Relaxed crystal structures

FeZn3 (I4/mmm), relaxed in r2SCAN:
{"group": "I4/mmm", "cell": {"a": 3.75, "c": 7.535}, "sites": [["Fe", "2a", 0, 0, 0], ["Zn", "2b", 0, 0, 0.5], ["Zn", "4d", 0, 0.5, 0.25]]}
